Relaxed structures from a DFT study of Hf(OtBu)4 adsorbed on W(110), with half a layer of O in threefold hollows (2×1)

They can include metastable forms and reference structures, such as a clean host or a free molecule. Learned potentials proposed many of the starting structures, and made any amorphous part.

The free adsorbate (C16H36HfO4), relaxed in r2SCAN+rVV10:
57
C16H36HfO4
Hf -0.026 -0.007 -0.193
C -3.668 -0.481 1.224
C -2.584 0.391 1.851
C -2.094 -0.213 3.164
C -3.091 1.813 2.069
O -1.492 0.452 0.958
H -4.538 -0.558 1.879
H -3.985 -0.055 0.271
H -3.28 -1.485 1.04
H -1.707 -1.22 2.991
H -2.902 -0.273 3.896
H -1.291 0.398 3.58
H -2.298 2.433 2.49
H -3.942 1.825 2.753
H -3.402 2.249 1.118
C 3.31 -1.689 1.774
C 2.639 -0.321 1.719
C 3.577 0.718 1.111
C 2.179 0.111 3.108
O 1.5 -0.428 0.891
H 3.599 -2.004 0.769
H 4.202 -1.663 2.401
H 2.618 -2.428 2.182
H 4.48 0.833 1.714
H 3.867 0.416 0.103
H 3.074 1.685 1.048
H 1.672 1.077 3.051
H 1.479 -0.622 3.514
H 3.024 0.203 3.793
C 0.789 -2.818 -2.827
C -0.335 -2.846 -1.795
C -1.657 -3.233 -2.449
C 0.006 -3.801 -0.655
O -0.477 -1.544 -1.261
H 0.927 -3.8 -3.285
H 0.559 -2.096 -3.612
H 1.727 -2.524 -2.351
H -1.902 -2.527 -3.244
H -2.46 -3.211 -1.71
H -1.604 -4.236 -2.876
H 0.135 -4.822 -1.019
H 0.932 -3.485 -0.168
H -0.793 -3.796 0.089
C 0.116 3.796 -0.801
C 0.261 2.768 -1.921
C 1.526 3.028 -2.734
C -0.971 2.777 -2.821
O 0.374 1.486 -1.337
H 0.017 4.806 -1.203
H -0.769 3.571 -0.202
H 0.992 3.766 -0.151
H 1.631 2.271 -3.512
H 2.403 2.98 -2.086
H 1.493 4.012 -3.205
H -0.878 2.008 -3.589
H -1.094 3.746 -3.31
H -1.866 2.571 -2.231

A slab (C16H36HfO16W96), relaxed in rev-vdW-DF2 with the first 48 atoms held:
165
Lattice="13.8253 0 0 -4.0021 12.3486 0 0 0 32.1056" pbc="T T F"
W 4.73 0.515 5.017
W 11.642 0.515 5.017
W 0.364 1.543 5.017
W 7.277 1.543 5.017
W 2.911 2.573 5.017
W 9.823 2.573 5.017
W 5.457 3.602 5.017
W 12.37 3.602 5.017
W 1.092 4.63 5.017
W 8.004 4.63 5.017
W 3.638 5.66 5.017
W 10.551 5.66 5.017
W -0.727 6.689 5.017
W 6.185 6.689 5.017
W 1.819 7.717 5.017
W 8.732 7.717 5.017
W -2.546 8.747 5.017
W 4.365 8.747 5.017
W 0 9.776 5.017
W 6.913 9.776 5.017
W 2.546 10.806 5.017
W 9.459 10.806 5.017
W -1.819 11.834 5.017
W 5.094 11.834 5.017
W 0 0 7.259
W 6.913 0 7.259
W 2.546 1.029 7.259
W 9.459 1.029 7.259
W 5.094 2.058 7.259
W 12.007 2.058 7.259
W 0.727 3.087 7.259
W 7.64 3.087 7.259
W 3.275 4.117 7.259
W 10.188 4.117 7.259
W -1.092 5.145 7.259
W 5.821 5.145 7.259
W 1.455 6.174 7.259
W 8.367 6.174 7.259
W 4.002 7.204 7.259
W 10.915 7.204 7.259
W -0.364 8.232 7.259
W 6.548 8.232 7.259
W 2.183 9.262 7.259
W 9.096 9.262 7.259
W -2.183 10.291 7.259
W 4.73 10.291 7.259
W 0.364 11.319 7.259
W 7.277 11.319 7.259
W 4.706 0.499 9.532
W 11.625 0.515 9.482
W 0.355 1.546 9.525
W 7.262 1.549 9.526
W 2.897 2.571 9.485
W 9.808 2.574 9.48
W 5.442 3.607 9.521
W 12.361 3.604 9.522
W 1.078 4.636 9.483
W 7.985 4.637 9.479
W 3.624 5.67 9.523
W 10.538 5.662 9.516
W -0.746 6.686 9.474
W 6.166 6.698 9.482
W 1.803 7.729 9.533
W 8.718 7.724 9.524
W -2.565 8.743 9.469
W 4.342 8.756 9.49
W 6.9 9.783 9.53
W 2.504 10.813 9.519
W 9.444 10.807 9.486
W -1.818 11.831 9.538
W 5.076 11.838 9.53
W -0.018 9.784 9.556
W 13.697 0.048 11.686
W 6.828 0.061 11.719
W 9.515 1.02 11.729
W 4.97 2.122 11.691
W 11.898 2.1 11.692
W 0.756 3.074 11.73
W 7.678 3.087 11.725
W 3.159 4.169 11.685
W 10.067 4.167 11.682
W -1.068 5.124 11.724
W 5.849 5.147 11.732
W 1.331 6.216 11.703
W 8.244 6.225 11.69
W 4.026 7.193 11.736
W 10.933 7.18 11.725
W -0.513 8.247 11.666
W 6.425 8.277 11.704
W 9.121 9.247 11.736
W -2.289 10.311 11.69
W 4.612 10.338 11.7
W 7.313 11.303 11.744
W 2.573 1.009 11.752
W 2.198 9.253 11.761
W 0.474 11.392 12.078
O 0.91 1.369 12.887
O 7.886 1.377 12.882
O -0.897 3.417 12.892
O 6.036 3.449 12.882
O 4.192 5.469 12.896
O 11.098 5.465 12.885
O 2.387 7.531 12.898
O 9.281 7.523 12.889
O 7.458 9.578 12.902
O -1.437 11.631 12.909
O 5.657 11.645 12.897
O 0.533 9.438 13.017
H 3.574 1.679 14.07
H 6.048 1.691 14.171
H 0.891 5.107 14.197
O 0.819 11.531 14.313
H 10.413 9.506 14.518
H -1.551 5.463 14.866
H 4.184 10.558 14.939
H 4.061 7.987 14.954
H 2.622 0.574 15.104
C 3.54 1.17 15.055
C 6.038 1.158 15.122
O 0.142 7.496 15.131
H 6.942 0.539 15.184
C 1.216 5.347 15.226
H 2.206 5.821 15.167
Hf 0.474 9.429 15.153
C 4.786 0.317 15.271
H 10.891 8.013 15.365
C 10.447 9.009 15.503
H -3.146 11.727 15.538
H 3.496 1.971 15.81
H 1.3 4.393 15.771
H 6.078 1.925 15.912
C -1.192 5.633 15.888
C 0.196 6.278 15.883
H 9.41 8.891 15.855
O -1.216 9.935 15.956
C 4.286 10.503 16.034
C 4.106 8.01 16.054
O 2.146 9.411 16.115
H 5.356 10.402 16.271
H -1.163 4.664 16.409
H -1.916 6.28 16.404
H 3.569 7.133 16.439
H 5.161 7.929 16.359
C -2.547 9.855 16.466
C -3.128 11.271 16.54
H 3.927 11.448 16.465
C 3.494 9.312 16.58
C 0.762 12.157 16.724
H 9.666 11.242 16.922
H -0.132 11.565 16.949
H 1.657 11.569 16.954
H -2.53 11.909 17.207
C 0.625 6.584 17.324
H 1.624 7.035 17.343
H 4.759 0.687 17.386
H -0.08 7.286 17.793
H -2.114 8.197 17.805
H 0.643 5.662 17.924
C -2.502 9.223 17.86
C 3.482 9.332 18.111
H 10.317 9.188 18.304
H 2.909 8.482 18.508
H 4.508 9.273 18.506
H -1.849 9.81 18.523
H 3.023 10.261 18.48

A slab (C16H36HfO16W96), relaxed in vdW-DF2 with the first 48 atoms held:
165
Lattice="14.1464 0 0 -4.095 12.6354 0 0 0 32.8512" pbc="T T F"
W 4.839 0.527 5.133
W 11.913 0.527 5.133
W 0.373 1.579 5.133
W 7.446 1.579 5.133
W 2.978 2.632 5.133
W 10.051 2.632 5.133
W 5.584 3.686 5.133
W 12.657 3.686 5.133
W 1.117 4.738 5.133
W 8.19 4.738 5.133
W 3.722 5.791 5.133
W 10.796 5.791 5.133
W -0.744 6.844 5.133
W 6.329 6.844 5.133
W 1.861 7.897 5.133
W 8.934 7.897 5.133
W -2.606 8.95 5.133
W 4.467 8.95 5.133
W 0 10.003 5.133
W 7.073 10.003 5.133
W 2.605 11.056 5.133
W 9.679 11.056 5.133
W -1.861 12.109 5.133
W 5.212 12.109 5.133
W 0 0 7.427
W 7.073 0 7.427
W 2.606 1.053 7.427
W 9.679 1.053 7.427
W 5.212 2.106 7.427
W 12.285 2.106 7.427
W 0.744 3.159 7.427
W 7.818 3.159 7.427
W 3.351 4.212 7.427
W 10.424 4.212 7.427
W -1.117 5.264 7.427
W 5.956 5.264 7.427
W 1.489 6.318 7.427
W 8.562 6.318 7.427
W 4.095 7.371 7.427
W 11.168 7.371 7.427
W -0.373 8.423 7.427
W 6.701 8.423 7.427
W 2.234 9.476 7.427
W 9.307 9.476 7.427
W -2.234 10.53 7.427
W 4.839 10.53 7.427
W 0.373 11.582 7.427
W 7.446 11.582 7.427
W 11.895 0.526 9.704
W 0.364 1.584 9.748
W 7.439 1.591 9.742
W 2.968 2.628 9.707
W 10.038 2.635 9.705
W 5.575 3.692 9.744
W 12.653 3.689 9.748
W 1.106 4.741 9.704
W 8.174 4.747 9.704
W 3.714 5.8 9.747
W 10.787 5.792 9.742
W -0.76 6.843 9.697
W 6.311 6.854 9.706
W -2.624 8.941 9.682
W 4.442 8.957 9.716
W 2.558 11.063 9.739
W 9.664 11.058 9.709
W 4.817 0.503 9.76
W 1.845 7.909 9.753
W 8.926 7.905 9.751
W -0.016 10.015 9.786
W 7.064 10.01 9.756
W -1.859 12.107 9.752
W 5.201 12.112 9.751
W -0.528 8.459 11.938
W 6.977 0.052 11.994
W 14.004 0.053 11.955
W 2.67 1.006 12.025
W 9.757 1.041 12.012
W 12.172 2.139 11.967
W 5.078 2.157 11.966
W 0.804 3.142 12.004
W 7.878 3.155 12.004
W 3.232 4.253 11.959
W 10.298 4.264 11.961
W -1.059 5.243 12.007
W 6.008 5.257 12.014
W 1.363 6.362 11.96
W 8.433 6.364 11.967
W 11.218 7.347 12.001
W 4.145 7.355 12.015
W 6.57 8.463 11.98
W 9.362 9.461 12.01
W -2.327 10.546 11.959
W 4.707 10.575 11.967
W 7.505 11.562 12.022
W 2.251 9.482 12.057
W 0.586 11.684 12.616
O 0.959 1.395 13.156
O 8.065 1.39 13.162
O -0.904 3.484 13.17
O 6.186 3.502 13.168
O 4.3 5.582 13.177
O 11.378 5.583 13.17
O 2.461 7.691 13.174
O 9.518 7.691 13.168
O 7.644 9.788 13.18
O -1.509 11.88 13.192
O 5.793 11.899 13.174
O 0.56 9.577 13.403
H 3.672 1.705 14.602
H 6.182 1.707 14.667
H 1.084 5.054 14.706
O 0.796 11.778 14.731
H 10.734 9.421 15.04
H -1.379 5.488 15.311
H 4.272 8.186 15.319
H 4.458 10.768 15.363
C 3.646 1.161 15.55
Hf 0.573 9.431 15.544
H 7.064 0.472 15.569
H 2.739 0.561 15.58
C 6.185 1.116 15.574
C 4.903 0.294 15.74
C 1.4 5.291 15.724
H 2.382 5.765 15.675
O 0.348 7.484 15.672
H 11.272 7.984 15.92
C 10.823 8.973 16.032
H -3.089 11.726 15.976
H 3.601 1.913 16.343
H 1.487 4.347 16.272
C -1.042 5.6 16.341
H 6.275 1.817 16.409
C 0.369 6.219 16.397
C 4.274 8.186 16.411
H 9.814 8.854 16.438
O 2.31 9.624 16.426
O -1.132 9.964 16.36
C 4.483 10.706 16.453
H -1.044 4.613 16.811
H 3.704 7.32 16.752
H 5.306 8.078 16.755
H 5.528 10.612 16.763
H -1.759 6.233 16.87
C 3.661 9.497 16.948
C -2.463 9.876 16.937
H 4.088 11.638 16.861
C -3.062 11.298 16.981
C 0.794 12.355 17.175
H 10.064 11.269 17.371
H -0.095 11.763 17.369
H 1.678 11.752 17.369
H -2.468 11.953 17.622
H 4.895 0.561 17.873
C 0.778 6.495 17.861
H 1.787 6.907 17.908
H 0.091 7.205 18.325
H -1.932 8.278 18.321
H 0.758 5.568 18.441
C -2.339 9.29 18.358
C 3.583 9.484 18.489
H 2.98 8.643 18.836
H 10.83 9.249 18.845
H 4.582 9.395 18.922
H 3.13 10.408 18.856
H -1.675 9.909 18.967

A slab (C16H36HfO16W96), relaxed in rev-vdW-DF2 with the first 48 atoms held:
165
Lattice="13.8253 0 0 -4.0021 12.3486 0 0 0 32.1056" pbc="T T F"
W 4.73 0.515 5.017
W 11.642 0.515 5.017
W 0.364 1.543 5.017
W 7.277 1.543 5.017
W 2.911 2.573 5.017
W 9.823 2.573 5.017
W 5.457 3.602 5.017
W 12.37 3.602 5.017
W 1.092 4.63 5.017
W 8.004 4.63 5.017
W 3.638 5.66 5.017
W 10.551 5.66 5.017
W -0.727 6.689 5.017
W 6.185 6.689 5.017
W 1.819 7.717 5.017
W 8.732 7.717 5.017
W -2.546 8.747 5.017
W 4.365 8.747 5.017
W 0 9.776 5.017
W 6.913 9.776 5.017
W 2.546 10.806 5.017
W 9.459 10.806 5.017
W -1.819 11.834 5.017
W 5.094 11.834 5.017
W 0 0 7.259
W 6.913 0 7.259
W 2.546 1.029 7.259
W 9.459 1.029 7.259
W 5.094 2.058 7.259
W 12.007 2.058 7.259
W 0.727 3.087 7.259
W 7.64 3.087 7.259
W 3.275 4.117 7.259
W 10.188 4.117 7.259
W -1.092 5.145 7.259
W 5.821 5.145 7.259
W 1.455 6.174 7.259
W 8.367 6.174 7.259
W 4.002 7.204 7.259
W 10.915 7.204 7.259
W -0.364 8.232 7.259
W 6.548 8.232 7.259
W 2.183 9.262 7.259
W 9.096 9.262 7.259
W -2.183 10.291 7.259
W 4.73 10.291 7.259
W 0.364 11.319 7.259
W 7.277 11.319 7.259
W 4.71 0.539 9.461
W 11.627 0.511 9.49
W 0.35 1.543 9.53
W 7.264 1.551 9.521
W 2.89 2.582 9.484
W 9.803 2.575 9.482
W 5.438 3.613 9.527
W 12.355 3.601 9.519
W 1.072 4.63 9.48
W 7.982 4.636 9.485
W 3.617 5.668 9.527
W 10.541 5.665 9.52
W -0.737 6.708 9.515
W 6.163 6.698 9.485
W 1.783 7.735 9.544
W 8.723 7.725 9.525
W -2.527 8.749 9.518
W 4.34 8.751 9.491
W -0.011 9.775 9.543
W 6.898 9.778 9.532
W 2.523 10.812 9.481
W 9.443 10.805 9.488
W -1.831 11.839 9.531
W 5.078 11.837 9.526
W 13.711 0.033 11.704
W 6.784 0.064 11.687
W 2.563 1.024 11.732
W 9.48 1.006 11.743
W 4.965 2.107 11.697
W 11.878 2.089 11.696
W 0.754 3.057 11.736
W 7.657 3.067 11.732
W 10.049 4.146 11.688
W 3.151 4.16 11.702
W -1.087 5.09 11.708
W 5.836 5.142 11.735
W 1.337 6.193 11.671
W 8.228 6.218 11.685
W 4.014 7.201 11.74
W 10.928 7.165 11.73
W 6.419 8.285 11.707
W 9.124 9.244 11.735
W -2.296 10.316 11.687
W 4.577 10.341 11.696
W 0.383 11.324 11.657
W 7.302 11.3 11.746
W 2.168 9.269 11.767
W -0.499 8.159 12.11
O 0.921 1.345 12.907
O 7.828 1.352 12.903
O -0.899 3.39 12.898
O 6.002 3.423 12.882
O 11.089 5.433 12.875
O 4.179 5.468 12.901
O 2.391 7.533 12.9
O 9.291 7.507 12.887
O 7.463 9.574 12.904
O 5.642 11.627 12.897
O -1.185 11.66 12.97
O 0.692 9.889 13.1
O -0.469 7.648 13.926
H 0.647 5.214 14.191
H 10.317 10.098 14.409
H 3.8 9.785 14.468
H 3.249 3.409 14.686
Hf 0.127 11.376 14.794
H 12.058 5.287 14.929
H 1.791 6.393 14.908
O 4.237 0.956 15.018
H 5.704 3.255 15.026
C 0.82 5.898 15.041
H 0.72 0.198 15.09
C -0.317 6.908 15.18
H 3.882 12.224 15.208
H 11.335 6.847 15.374
C -1.622 6.192 15.528
H 3.092 8.538 15.522
H 10.777 8.803 15.544
C 3.681 9.466 15.518
C 10.313 9.795 15.472
H 2.117 2.418 15.644
C 3.078 2.952 15.674
O 1.709 10.822 15.746
H 9.262 9.718 15.791
O -1.393 10.851 15.839
H 0.857 5.274 15.947
H 4.682 9.253 15.922
C 4.226 2 16.015
C 5.562 2.743 15.984
H 0.93 8.498 15.953
H 6.395 2.042 16.128
C -3.382 12.204 16.131
C 3.82 11.861 16.244
C 0.042 7.929 16.251
C 2.992 10.575 16.318
C -2.75 10.822 16.308
H 3.014 3.764 16.415
H -0.778 8.638 16.417
H 9.371 12.166 16.381
H -1.591 5.905 16.59
H 4.843 11.681 16.607
H 1.095 0.597 16.788
H 5.592 3.492 16.791
H 7.368 0.296 16.866
H 0.258 7.409 17.197
H 3.086 0.796 17.435
C 4.024 1.365 17.395
H 4.854 0.679 17.621
H 2.203 9.222 17.834
C 2.79 10.149 17.776
C -2.731 10.419 17.785
H -2.307 9.413 17.911
H 3.996 2.141 18.174
H 10.074 10.418 18.196
H 3.76 9.978 18.267
H 2.254 10.935 18.328
H -2.122 11.128 18.365

A slab (C16H36HfO16W96), relaxed in vdW-DF2 with the first 48 atoms held:
165
Lattice="14.1464 0 0 -4.095 12.6354 0 0 0 32.8512" pbc="T T F"
W 4.839 0.527 5.133
W 11.913 0.527 5.133
W 0.373 1.579 5.133
W 7.446 1.579 5.133
W 2.978 2.632 5.133
W 10.051 2.632 5.133
W 5.584 3.686 5.133
W 12.657 3.686 5.133
W 1.117 4.738 5.133
W 8.19 4.738 5.133
W 3.722 5.791 5.133
W 10.796 5.791 5.133
W -0.744 6.844 5.133
W 6.329 6.844 5.133
W 1.861 7.897 5.133
W 8.934 7.897 5.133
W -2.606 8.95 5.133
W 4.467 8.95 5.133
W 0 10.003 5.133
W 7.073 10.003 5.133
W 2.605 11.056 5.133
W 9.679 11.056 5.133
W -1.861 12.109 5.133
W 5.212 12.109 5.133
W 0 0 7.427
W 7.073 0 7.427
W 2.606 1.053 7.427
W 9.679 1.053 7.427
W 5.212 2.106 7.427
W 12.285 2.106 7.427
W 0.744 3.159 7.427
W 7.818 3.159 7.427
W 3.351 4.212 7.427
W 10.424 4.212 7.427
W -1.117 5.264 7.427
W 5.956 5.264 7.427
W 1.489 6.318 7.427
W 8.562 6.318 7.427
W 4.095 7.371 7.427
W 11.168 7.371 7.427
W -0.373 8.423 7.427
W 6.701 8.423 7.427
W 2.234 9.476 7.427
W 9.307 9.476 7.427
W -2.234 10.53 7.427
W 4.839 10.53 7.427
W 0.373 11.582 7.427
W 7.446 11.582 7.427
W 11.9 0.52 9.712
W 4.819 0.552 9.679
W 7.434 1.589 9.743
W 2.955 2.643 9.705
W 10.032 2.633 9.701
W 5.566 3.702 9.749
W 12.644 3.683 9.74
W 1.097 4.738 9.703
W 8.167 4.742 9.708
W 10.789 5.797 9.744
W -0.751 6.864 9.735
W 6.305 6.853 9.708
W 8.925 7.903 9.748
W -2.578 8.952 9.748
W 4.439 8.955 9.715
W 2.582 11.065 9.7
W 9.664 11.055 9.71
W 5.199 12.112 9.746
W 0.363 1.578 9.756
W 3.704 5.802 9.753
W 1.826 7.919 9.767
W -0.002 10.008 9.779
W 7.06 10.004 9.758
W -1.868 12.115 9.761
W 6.941 0.073 11.943
W 1.346 6.35 11.936
W 0.416 11.592 11.941
W 14.033 0.019 11.98
W 2.646 1.045 12.011
W 9.725 1.028 12.017
W 12.147 2.13 11.967
W 5.074 2.162 11.956
W 0.795 3.125 12.016
W 7.852 3.141 12.011
W 10.275 4.231 11.958
W 3.215 4.257 11.976
W -1.094 5.206 11.986
W 5.987 5.261 12.015
W 8.409 6.358 11.957
W 11.207 7.321 12.015
W 4.118 7.371 12.022
W 6.559 8.471 11.984
W 9.36 9.455 12.011
W -2.357 10.547 11.961
W 4.669 10.577 11.965
W 7.497 11.558 12.023
W 2.231 9.488 12.059
W -0.543 8.286 12.509
O 0.951 1.369 13.187
O 8.021 1.375 13.177
O -0.914 3.459 13.173
O 6.147 3.489 13.171
O 11.336 5.524 13.154
O 4.274 5.583 13.181
O 2.457 7.705 13.193
O 9.52 7.668 13.165
O 7.645 9.784 13.182
O 5.786 11.883 13.166
O -1.19 11.921 13.271
O 0.761 10.183 13.442
O -0.497 7.903 14.383
H 0.713 5.45 14.694
H 3.798 11.333 14.927
H 3.678 3.391 14.953
H 10.306 9.877 15.07
H 12.388 5.391 15.175
Hf -0.018 11.471 15.217
H -3.657 12.433 15.223
H 6.094 2.658 15.425
H 1.729 6.717 15.415
O 4.214 0.776 15.498
C 0.809 6.144 15.534
H 11.555 6.881 15.638
C -0.417 7.065 15.643
H 3.192 8.926 15.593
H 2.332 2.596 15.793
C -1.714 6.259 15.826
C 3.34 3.001 15.915
H 7.568 0.043 16.025
C 3.798 11.638 15.976
O -1.637 10.903 16.139
C 10.332 9.836 16.161
O 1.514 10.862 16.281
H 4.829 11.577 16.337
C -3.598 12.351 16.31
C 4.304 1.909 16.422
C 5.759 2.419 16.434
H 0.88 5.541 16.444
H 10.749 8.872 16.457
H 9.303 9.895 16.526
H 3.301 3.837 16.62
C 3.311 9.249 16.63
H 1.094 0.552 16.677
H 0.606 8.701 16.651
C -2.973 11.002 16.719
H 9.538 12.442 16.718
C -0.242 8.043 16.813
C 2.868 10.721 16.792
H 6.425 1.666 16.859
H -1.757 5.911 16.862
H -1.13 8.653 16.947
H 4.364 9.141 16.906
H 5.832 3.324 17.045
H 2.723 8.588 17.27
H -0.069 7.469 17.728
H 2.847 1.119 17.846
C 3.891 1.436 17.832
H 4.513 0.598 18.154
C -2.829 10.897 18.251
C 2.853 11.125 18.28
H 2.566 12.173 18.39
H -2.372 9.946 18.53
H 4.01 2.25 18.553
H -2.2 11.705 18.632
H 3.842 10.991 18.726
H 10.338 10.964 18.732
H 2.136 10.511 18.831
